Relaxed structures: P63/mmc BN(0001) on F-43m InSb(111)A

13 cells of BN(0001) on 4 of InSb(111)A, with [2-750] along [10-1]; the film is strained by +2.3% and +2.3% in the plane and +0.4% along its normal. The learned potential PET-MAD placed the film on the substrate, for up to three pairs of terminations. DFT then relaxed up to 6 Å on each side of the interface, with the rest of the substrate held and the rest of the film rigid, and the same atoms of each slab alone.

The interface (78 B, 24 In, 78 N and 24 Sb atoms), relaxed in r2SCAN+rVV10:
204
Lattice="9.2313 0 0 -4.6157 7.9946 0 0 0 56" pbc="T T F"
In 9.188 0.015 6.991
Sb -2.288 3.994 9.524
Sb 2.289 3.996 9.529
Sb 0.003 7.962 9.525
Sb 4.62 7.984 9.929
In 2.422 1.385 10.587
In 6.815 1.385 10.586
In 4.617 5.19 10.584
In -0.002 5.319 10.572
Sb 2.308 1.332 13.439
Sb 6.923 1.332 13.439
Sb 0 5.33 13.439
Sb 4.616 5.33 13.439
In 0 2.665 14.381
In 4.616 2.665 14.381
In -2.308 6.662 14.381
In 2.308 6.662 14.381
Sb 0 2.665 17.208
Sb 4.616 2.665 17.208
Sb -2.308 6.662 17.208
Sb 2.308 6.662 17.208
In 0 0 18.15
In 4.616 0 18.15
In -2.308 3.997 18.15
In 2.308 3.997 18.15
Sb 0 0 20.977
Sb 4.616 0 20.977
Sb -2.308 3.997 20.977
Sb 2.308 3.997 20.977
In 2.308 1.332 21.919
In 6.923 1.332 21.919
In 0 5.33 21.919
In 4.616 5.33 21.919
Sb 2.29 1.333 24.737
Sb 6.916 1.32 24.741
Sb 4.595 5.33 24.742
Sb -0.024 5.34 24.771
In -0.015 2.658 25.725
In 4.606 2.657 25.682
In -2.347 6.676 25.746
In 2.3 6.661 25.752
Sb -0.015 2.29 28.573
Sb 4.636 2.637 28.554
In 2.136 4.062 28.646
Sb 2.618 6.807 28.606
Sb -2.73 6.904 28.594
In -2.133 4.146 28.66
In -0.037 7.747 28.692
B 4.267 1.309 32.24
N 2.848 1.716 32.249
B 4.976 3.763 32.249
N 3.557 4.176 32.247
N 6.042 4.788 32.245
N -0.703 5.406 32.248
B -1.063 6.84 32.245
B 1.43 7.454 32.243
N 0.006 7.865 32.216
B 8.528 0.076 32.253
N 7.107 0.486 32.253
B 1.782 0.691 32.257
N 0.363 1.099 32.261
B 6.752 1.919 32.256
N 5.333 2.33 32.261
B 0.008 2.533 32.251
N -1.414 2.945 32.256
B 2.493 3.149 32.254
N 1.073 3.563 32.253
B -1.768 4.38 32.255
B 0.718 4.998 32.257
B 3.205 5.612 32.255
N 1.783 6.02 32.263
B -3.545 6.226 32.253
N 4.268 6.635 32.259
N -2.479 7.25 32.268
N 8.516 0.062 35.553
B 7.096 0.473 35.553
N 1.771 0.679 35.552
B 0.35 1.087 35.552
N 4.255 1.295 35.551
B 2.835 1.704 35.552
N 6.741 1.908 35.552
B 5.321 2.319 35.552
N -0.006 2.523 35.552
B -1.426 2.932 35.552
N 2.48 3.139 35.551
B 1.06 3.548 35.553
N 4.967 3.754 35.552
B 3.546 4.163 35.553
N -1.78 4.367 35.551
B 6.031 4.779 35.553
N 0.705 4.984 35.551
B -0.716 5.393 35.553
N 3.19 5.598 35.552
B 1.77 6.01 35.553
N -3.555 6.213 35.553
B 4.256 6.622 35.553
N -1.069 6.828 35.551
B -2.49 7.239 35.552
N 1.414 7.445 35.551
B -0.006 7.855 35.553
B 8.511 0.062 38.818
N 7.091 0.472 38.818
B 1.765 0.677 38.818
N 0.345 1.087 38.818
B 4.25 1.292 38.818
N 2.83 1.702 38.818
B 6.736 1.907 38.818
N 5.315 2.317 38.818
B -0.01 2.522 38.818
N -1.431 2.932 38.818
B 2.475 3.137 38.818
N 1.055 3.547 38.818
B 4.96 3.752 38.818
N 3.54 4.162 38.818
B -1.785 4.367 38.818
N 6.026 4.777 38.818
B 0.7 4.982 38.818
N -0.72 5.391 38.818
B 3.185 5.596 38.818
N 1.765 6.006 38.818
B -3.561 6.212 38.818
N 4.25 6.622 38.818
B -1.075 6.826 38.818
N -2.496 7.236 38.818
B 1.41 7.441 38.818
N -0.01 7.851 38.818
N 8.511 0.062 42.068
B 7.091 0.472 42.068
N 1.765 0.677 42.068
B 0.345 1.087 42.068
N 4.25 1.292 42.068
B 2.83 1.702 42.068
N 6.736 1.907 42.068
B 5.315 2.317 42.068
N -0.01 2.522 42.068
B -1.431 2.932 42.068
N 2.475 3.137 42.068
B 1.055 3.547 42.068
N 4.96 3.752 42.068
B 3.54 4.162 42.068
N -1.785 4.367 42.068
B 6.026 4.777 42.068
N 0.7 4.982 42.068
B -0.72 5.391 42.068
N 3.185 5.596 42.068
B 1.765 6.006 42.068
N -3.561 6.212 42.068
B 4.25 6.622 42.068
N -1.075 6.826 42.068
B -2.496 7.236 42.068
N 1.41 7.441 42.068
B -0.01 7.851 42.068
B 8.51 0.055 45.462
N 7.09 0.465 45.462
B 1.764 0.67 45.462
N 0.344 1.08 45.462
B 4.25 1.285 45.462
N 2.829 1.695 45.462
B 6.735 1.9 45.462
N 5.314 2.31 45.462
B -0.011 2.515 45.462
N -1.431 2.925 45.462
B 2.474 3.13 45.462
N 1.054 3.54 45.462
B 4.96 3.745 45.462
N 3.539 4.155 45.462
B -1.786 4.36 45.462
N 6.025 4.77 45.462
B 0.699 4.975 45.462
N -0.721 5.385 45.462
B 3.185 5.59 45.462
N 1.764 6 45.462
B -3.561 6.205 45.462
N 4.249 6.615 45.462
B -1.076 6.82 45.462
N -2.497 7.229 45.462
B 1.409 7.435 45.462
N -0.011 7.845 45.462
N 8.523 0.064 48.834
B 7.103 0.474 48.832
N 1.777 0.679 48.834
B 0.357 1.089 48.832
N 4.262 1.294 48.834
B 2.842 1.704 48.832
N 6.748 1.909 48.834
B 5.328 2.319 48.832
N 0.002 2.524 48.834
B -1.418 2.934 48.832
N 2.487 3.139 48.834
B 1.067 3.549 48.832
N 4.972 3.754 48.834
B 3.553 4.164 48.832
N -1.774 4.369 48.834
B 6.038 4.779 48.832
N 0.712 4.984 48.834
B -0.708 5.394 48.832
N 3.197 5.599 48.834
B 1.777 6.009 48.832
N -3.549 6.214 48.834
B 4.263 6.624 48.832
N -1.063 6.829 48.834
B -2.483 7.239 48.832
N 1.422 7.444 48.834
B 0.002 7.854 48.832

The strained slab of P63/mmc BN(0001) alone (78 B and 78 N atoms), relaxed in r2SCAN+rVV10:
156
Lattice="9.2313 0 0 -4.6157 7.9946 0 0 0 30.24" pbc="T T F"
B 8.511 0.05 6.731
N 7.09 0.46 6.73
B 1.764 0.665 6.732
N 0.343 1.076 6.73
B 4.249 1.281 6.731
N 2.828 1.69 6.73
B 6.735 1.894 6.731
N 5.315 2.305 6.73
B -0.011 2.511 6.732
N -1.432 2.92 6.73
B 2.474 3.125 6.732
N 1.053 3.536 6.73
B 4.96 3.74 6.732
N 3.539 4.15 6.73
B -1.786 4.354 6.732
N 6.024 4.764 6.73
B 0.699 4.971 6.732
N -0.722 5.381 6.73
B 3.184 5.585 6.732
N 1.764 5.996 6.73
B -3.562 6.199 6.731
N 4.249 6.609 6.73
B -1.076 6.816 6.731
N -2.497 7.225 6.73
B 1.409 7.43 6.732
N -0.012 7.841 6.73
N 8.505 0.051 10.097
B 7.085 0.461 10.097
N 1.759 0.666 10.097
B 0.339 1.076 10.097
N 4.244 1.281 10.097
B 2.824 1.691 10.097
N 6.729 1.896 10.097
B 5.309 2.306 10.097
N -0.016 2.511 10.097
B -1.437 2.921 10.097
N 2.469 3.126 10.097
B 1.049 3.536 10.097
N 4.954 3.741 10.097
B 3.534 4.151 10.097
N -1.792 4.356 10.097
B 6.019 4.766 10.097
N 0.693 4.971 10.097
B -0.727 5.381 10.097
N 3.179 5.586 10.097
B 1.759 5.996 10.097
N -3.567 6.201 10.097
B 4.244 6.611 10.097
N -1.082 6.816 10.097
B -2.502 7.226 10.097
N 1.403 7.431 10.097
B -0.017 7.841 10.097
B 8.498 0.053 13.494
N 7.077 0.463 13.494
B 1.752 0.668 13.494
N 0.331 1.078 13.494
B 4.237 1.283 13.494
N 2.817 1.693 13.494
B 6.722 1.898 13.494
N 5.302 2.308 13.494
B -0.024 2.513 13.494
N -1.444 2.923 13.494
B 2.462 3.128 13.494
N 1.042 3.538 13.494
B 4.947 3.743 13.494
N 3.527 4.153 13.494
B -1.799 4.358 13.494
N 6.012 4.768 13.494
B 0.686 4.973 13.494
N -0.734 5.383 13.494
B 3.172 5.588 13.494
N 1.752 5.998 13.494
B -3.574 6.203 13.494
N 4.237 6.613 13.494
B -1.089 6.818 13.494
N -2.509 7.228 13.494
B 1.397 7.433 13.494
N -0.024 7.843 13.494
N 8.498 0.053 16.744
B 7.077 0.463 16.744
N 1.752 0.668 16.744
B 0.331 1.078 16.744
N 4.237 1.283 16.744
B 2.817 1.693 16.744
N 6.722 1.898 16.744
B 5.302 2.308 16.744
N -0.024 2.513 16.744
B -1.444 2.923 16.744
N 2.462 3.128 16.744
B 1.042 3.538 16.744
N 4.947 3.743 16.744
B 3.527 4.153 16.744
N -1.799 4.358 16.744
B 6.012 4.768 16.744
N 0.686 4.973 16.744
B -0.734 5.383 16.744
N 3.172 5.588 16.744
B 1.752 5.998 16.744
N -3.574 6.203 16.744
B 4.237 6.613 16.744
N -1.089 6.818 16.744
B -2.509 7.228 16.744
N 1.397 7.433 16.744
B -0.024 7.843 16.744
B 8.497 0.047 20.138
N 7.076 0.456 20.138
B 1.751 0.662 20.138
N 0.331 1.071 20.138
B 4.236 1.277 20.138
N 2.816 1.686 20.138
B 6.722 1.892 20.138
N 5.301 2.301 20.138
B -0.024 2.507 20.138
N -1.445 2.916 20.138
B 2.461 3.122 20.138
N 1.041 3.531 20.138
B 4.947 3.736 20.138
N 3.526 4.146 20.138
B -1.799 4.351 20.138
N 6.011 4.761 20.138
B 0.686 4.966 20.138
N -0.735 5.376 20.138
B 3.171 5.581 20.138
N 1.751 5.991 20.138
B -3.575 6.196 20.138
N 4.236 6.606 20.138
B -1.089 6.811 20.138
N -2.51 7.221 20.138
B 1.396 7.426 20.138
N -0.025 7.836 20.138
N 8.51 0.056 23.51
B 7.09 0.466 23.507
N 1.764 0.671 23.51
B 0.344 1.081 23.507
N 4.249 1.286 23.51
B 2.829 1.696 23.507
N 6.734 1.901 23.51
B 5.314 2.311 23.507
N -0.012 2.516 23.51
B -1.431 2.926 23.507
N 2.474 3.131 23.51
B 1.054 3.541 23.507
N 4.959 3.745 23.51
B 3.539 4.156 23.507
N -1.787 4.36 23.51
B 6.025 4.771 23.507
N 0.699 4.975 23.51
B -0.721 5.386 23.507
N 3.184 5.59 23.51
B 1.764 6 23.507
N -3.562 6.205 23.51
B 4.249 6.615 23.507
N -1.077 6.82 23.51
B -2.497 7.23 23.507
N 1.409 7.435 23.51
B -0.011 7.845 23.507

The interface (78 B, 24 In, 78 N and 24 Sb atoms), relaxed in r2SCAN+rVV10:
204
Lattice="9.2313 0 0 -4.6157 7.9946 0 0 0 56" pbc="T T F"
Sb 4.703 0.044 7.223
Sb 9.156 0.042 7.227
Sb 6.927 3.902 7.225
In 2.316 0.722 8.515
In 6.93 1.331 8.521
In -0.515 5.628 8.51
In 5.147 5.63 8.517
Sb 2.31 1.347 11.271
Sb 6.924 1.331 11.335
Sb 0.013 5.321 11.271
Sb 4.603 5.32 11.272
In 0 2.665 12.229
In 4.616 2.665 12.229
In -2.308 6.662 12.229
In 2.308 6.662 12.229
Sb 0 2.665 15.056
Sb 4.616 2.665 15.056
Sb -2.308 6.662 15.056
Sb 2.308 6.662 15.056
In 0 0 15.998
In 4.616 0 15.998
In -2.308 3.997 15.998
In 2.308 3.997 15.998
Sb 0 0 18.824
Sb 4.616 0 18.824
Sb -2.308 3.997 18.824
Sb 2.308 3.997 18.824
In 2.308 1.332 19.767
In 6.923 1.332 19.767
In 0 5.33 19.767
In 4.616 5.33 19.767
Sb 2.308 1.332 22.593
Sb 6.923 1.332 22.593
Sb 0 5.33 22.593
Sb 4.616 5.33 22.593
In 4.594 2.701 23.461
In 0.011 2.663 23.631
In -2.285 6.659 23.577
In 2.299 6.658 23.569
Sb 5.097 1.704 26.081
Sb 2.261 6.415 26.411
Sb -1.919 6.507 26.407
Sb 0.24 2.471 26.512
In 4.77 7.624 26.605
In 2.89 3.667 26.811
In 6.906 3.782 26.963
In 0.137 7.657 28.562
Sb 4.853 2.947 28.763
N 2.166 0.307 32.004
B 6.07 0.512 32.023
N 4.65 0.922 32.044
B 8.557 1.128 31.996
N 7.136 1.537 32.007
B 1.811 1.742 32.006
N 0.391 2.152 31.995
B 4.293 2.355 32.036
N 2.874 2.767 32.024
B 6.784 2.973 32.015
N 5.361 3.382 32.036
B 0.036 3.587 32
N -1.384 3.997 32.003
B 2.52 4.201 32.009
N 1.101 4.612 32.001
B 5.006 4.819 32.015
N 3.586 5.226 32.007
B -1.74 5.432 32.01
N -3.16 5.842 32.005
B 0.745 6.046 32.01
N -0.675 6.457 32.019
B 3.23 6.661 32.001
N 1.81 7.072 32.008
B -3.515 7.277 31.999
N 4.295 7.686 31.991
B -1.03 7.892 32.023
B 2.189 0.314 35.312
N 6.094 0.519 35.312
B 4.674 0.929 35.312
N -0.651 1.135 35.31
B 7.16 1.543 35.311
N 1.833 1.749 35.311
B 0.414 2.159 35.31
N 4.32 2.364 35.313
B 2.9 2.773 35.313
N 6.805 2.978 35.311
B 5.385 3.388 35.314
N 0.058 3.594 35.31
B -1.362 4.003 35.311
N 2.544 4.208 35.311
B 1.123 4.618 35.311
N 5.028 4.823 35.311
B 3.608 5.234 35.313
N -1.718 5.438 35.311
B -3.138 5.848 35.311
N 0.769 6.053 35.311
B -0.652 6.463 35.311
N 3.255 6.669 35.31
B 1.834 7.079 35.312
N -3.491 7.284 35.31
B 4.32 7.694 35.311
N -1.006 7.899 35.312
N 2.19 0.315 38.579
B 6.096 0.52 38.579
N 4.675 0.929 38.579
B -0.65 1.135 38.579
N 7.161 1.544 38.579
B 1.835 1.75 38.579
N 0.415 2.159 38.579
B 4.32 2.365 38.579
N 2.9 2.774 38.579
B 6.806 2.979 38.579
N 5.385 3.389 38.579
B 0.06 3.594 38.579
N -1.36 4.004 38.579
B 2.545 4.209 38.579
N 1.125 4.619 38.579
B 5.03 4.824 38.579
N 3.61 5.234 38.579
B -1.716 5.439 38.579
N -3.136 5.849 38.579
B 0.77 6.054 38.579
N -0.65 6.464 38.579
B 3.255 6.669 38.579
N 1.835 7.079 38.579
B -3.491 7.284 38.579
N 4.32 7.694 38.579
B -1.005 7.899 38.579
B 2.19 0.315 41.828
N 6.096 0.52 41.828
B 4.675 0.929 41.828
N -0.65 1.135 41.828
B 7.161 1.544 41.828
N 1.835 1.75 41.828
B 0.415 2.159 41.828
N 4.32 2.365 41.828
B 2.9 2.774 41.828
N 6.806 2.979 41.828
B 5.385 3.389 41.828
N 0.06 3.594 41.828
B -1.36 4.004 41.828
N 2.545 4.209 41.828
B 1.125 4.619 41.828
N 5.03 4.824 41.828
B 3.61 5.234 41.828
N -1.716 5.439 41.828
B -3.136 5.849 41.828
N 0.77 6.054 41.828
B -0.65 6.464 41.828
N 3.255 6.669 41.828
B 1.835 7.079 41.828
N -3.491 7.284 41.828
B 4.32 7.694 41.828
N -1.005 7.899 41.828
N 2.189 0.308 45.222
B 6.095 0.513 45.223
N 4.675 0.923 45.222
B -0.651 1.128 45.223
N 7.16 1.538 45.222
B 1.834 1.743 45.223
N 0.414 2.153 45.222
B 4.32 2.358 45.223
N 2.899 2.768 45.222
B 6.805 2.973 45.223
N 5.385 3.382 45.222
B 0.059 3.588 45.223
N -1.361 3.997 45.222
B 2.545 4.203 45.223
N 1.124 4.612 45.222
B 5.03 4.818 45.223
N 3.609 5.227 45.222
B -1.716 5.433 45.223
N -3.137 5.842 45.222
B 0.769 6.048 45.223
N -0.651 6.457 45.222
B 3.255 6.663 45.223
N 1.834 7.072 45.222
B -3.491 7.278 45.223
N 4.319 7.687 45.222
B -1.006 7.893 45.223
B 2.202 0.317 48.592
N 6.108 0.522 48.595
B 4.688 0.932 48.592
N -0.638 1.137 48.595
B 7.173 1.547 48.592
N 1.847 1.752 48.595
B 0.427 2.162 48.592
N 4.332 2.367 48.595
B 2.912 2.777 48.592
N 6.818 2.982 48.595
B 5.398 3.392 48.592
N 0.072 3.597 48.595
B -1.348 4.007 48.592
N 2.557 4.212 48.595
B 1.137 4.622 48.592
N 5.043 4.827 48.595
B 3.623 5.237 48.592
N -1.704 5.442 48.595
B -3.123 5.852 48.592
N 0.782 6.057 48.595
B -0.638 6.467 48.592
N 3.267 6.672 48.595
B 1.847 7.082 48.592
N -3.479 7.287 48.595
B 4.333 7.697 48.592
N -0.993 7.901 48.595
